Relaxed structures from a DFT study of the B20 CoSi(001) / 7.8 N atoms per nm² / B20 CoSi(001) junction

They can include metastable forms and reference structures, such as a clean host or a free molecule. Learned potentials proposed many of the starting structures, and made any amorphous part.

One of the parted halves (44 Co, 6 N and 44 Si atoms), relaxed in r2SCAN with the first 32 atoms held:
94
Lattice="8.7648 0 0 0 8.7648 0 0 0 37" pbc="T T F"
Si 0.047 0.868 6.547
Si 4.429 0.868 6.547
Co 0.915 3.106 6.5
Co 5.297 3.106 6.5
Si 0.047 5.25 6.547
Si 4.429 5.25 6.547
Co 0.915 7.488 6.5
Co 5.297 7.488 6.5
Co 2.191 0.915 7.415
Co 6.574 0.915 7.415
Si 3.059 3.059 7.368
Si 7.441 3.059 7.368
Co 2.191 5.297 7.415
Co 6.574 5.297 7.415
Si 3.059 7.441 7.368
Si 7.441 7.441 7.368
Co 0 0 8.691
Co 4.382 0 8.691
Si 0.868 2.238 8.738
Si 5.25 2.238 8.738
Co 0 4.382 8.691
Co 4.382 4.382 8.691
Si 0.868 6.621 8.738
Si 5.25 6.621 8.738
Si 2.238 0.047 9.559
Si 6.621 0.047 9.559
Co 3.106 2.191 9.606
Co 7.488 2.191 9.606
Si 2.238 4.429 9.559
Si 6.621 4.429 9.559
Co 3.106 6.574 9.606
Co 7.488 6.574 9.606
Si 4.429 0.869 10.948
Co 0.905 3.103 10.895
Co 5.291 3.108 10.889
Si 0.048 5.258 10.945
Si 4.433 5.258 10.935
Co 0.916 7.493 10.899
Co 5.304 7.495 10.886
Si 0.048 0.865 10.965
Si 3.065 7.45 11.749
Co 2.194 0.914 11.835
Co 6.57 0.91 11.816
Si 3.044 3.059 11.756
Si 7.435 3.058 11.755
Co 2.193 5.307 11.782
Co 6.567 5.304 11.796
Si 7.446 7.449 11.77
Si 5.233 2.244 13.118
Co 4.344 4.385 13.07
Co 8.749 4.385 13.072
Si 5.264 6.631 13.144
Co 0.022 8.743 13.124
Co 4.391 8.752 13.094
Si 0.872 2.228 13.156
Si 0.908 6.622 13.18
Si 6.603 4.443 13.923
Si 2.202 4.475 13.93
Co 3.139 6.553 13.942
Si 2.283 0.004 14.005
Si 6.632 0.026 13.982
Co 3.092 2.25 14.029
Co 7.475 2.17 13.983
Co 7.499 6.604 13.999
Co 5.215 3.151 15.216
Si 0.063 0.892 15.337
Si 4.447 0.893 15.272
Co 0.95 3.143 15.266
Si 0.031 5.248 15.339
Co 5.264 7.506 15.345
Co 1.032 7.427 15.403
Si 4.366 5.338 15.471
Si 7.351 3.139 16.009
Co 2.227 1.006 16.147
Co 6.591 5.326 16.077
Co 6.618 0.952 16.239
Si 7.429 7.464 16.195
Si 3.169 3.264 16.279
N 3.191 4.965 16.882
Si 3.572 7.949 17.006
Si 1.59 5.647 17.206
N 1.861 7.378 17.265
Co 0.264 8.588 17.345
Co 4.4 1.287 17.474
Co 8.606 4.224 17.466
N 2.824 2.262 17.694
Co 4.699 5.978 17.727
Si 1.165 2.53 17.945
Co 5.82 8.1 18.034
N 6.066 1.177 18.186
Si 7.522 2.114 18.217
Si 7.176 5.686 18.206
N 0.202 1.278 18.625
N 5.951 6.54 18.998

One of the parted halves (40 Co and 40 Si atoms), relaxed in r2SCAN with the first 32 atoms held:
80
Lattice="8.7648 0 0 0 8.7648 0 0 0 37" pbc="T T F"
Co 1.284 2.462 26.444
Co 5.666 2.462 26.444
Co 1.284 6.844 26.444
Co 5.666 6.844 26.444
Si 0.416 0.223 26.491
Si 4.798 0.223 26.491
Si 0.416 4.606 26.491
Si 4.798 4.606 26.491
Si 3.428 2.414 27.312
Si 7.81 2.414 27.312
Si 3.428 6.797 27.312
Si 7.81 6.797 27.312
Co 2.56 0.27 27.359
Co 6.943 0.27 27.359
Co 2.56 4.653 27.359
Co 6.943 4.653 27.359
Co 0.369 3.738 28.635
Co 4.751 3.738 28.635
Co 0.369 8.12 28.635
Co 4.751 8.12 28.635
Si 1.237 1.594 28.682
Si 5.619 1.594 28.682
Si 1.237 5.976 28.682
Si 5.619 5.976 28.682
Co 3.475 1.547 29.55
Co 7.857 1.547 29.55
Si 2.607 3.785 29.503
Si 6.99 3.785 29.503
Co 3.475 5.929 29.55
Co 7.857 5.929 29.55
Si 2.607 8.168 29.503
Si 6.99 8.168 29.503
Si 1.204 1.516 19.906
Si 5.586 1.516 19.906
Si 1.204 5.898 19.906
Si 5.586 5.898 19.906
Co 0.386 3.688 19.953
Co 4.768 3.688 19.953
Co 0.386 8.071 19.952
Co 4.768 8.071 19.953
Si 2.573 3.749 20.526
Si 6.956 3.749 20.527
Si 2.574 8.131 20.527
Si 6.956 8.131 20.526
Co 3.445 1.513 20.792
Co 7.828 1.513 20.792
Co 3.445 5.895 20.792
Co 7.828 5.895 20.792
Si 0.423 0.216 22.078
Si 4.805 0.216 22.078
Co 1.303 2.445 22.069
Co 5.686 2.445 22.07
Si 0.423 4.598 22.078
Si 4.805 4.599 22.078
Co 1.303 6.827 22.069
Co 5.686 6.827 22.069
Si 3.439 2.421 22.892
Si 7.821 2.421 22.892
Si 3.439 6.804 22.893
Si 7.821 6.803 22.892
Co 2.549 0.281 22.96
Co 6.931 0.281 22.96
Co 2.549 4.663 22.96
Co 6.931 4.663 22.96
Co 0.369 3.736 24.242
Co 4.752 3.736 24.242
Co 0.369 8.118 24.242
Co 4.751 8.118 24.242
Si 1.235 1.591 24.292
Si 5.618 1.591 24.292
Si 1.235 5.973 24.292
Si 5.618 5.973 24.292
Si 2.609 3.782 25.101
Si 6.991 3.782 25.101
Si 2.609 8.165 25.101
Si 6.991 8.165 25.101
Co 3.477 1.544 25.158
Co 7.86 1.544 25.158
Co 3.477 5.926 25.158
Co 7.86 5.926 25.158
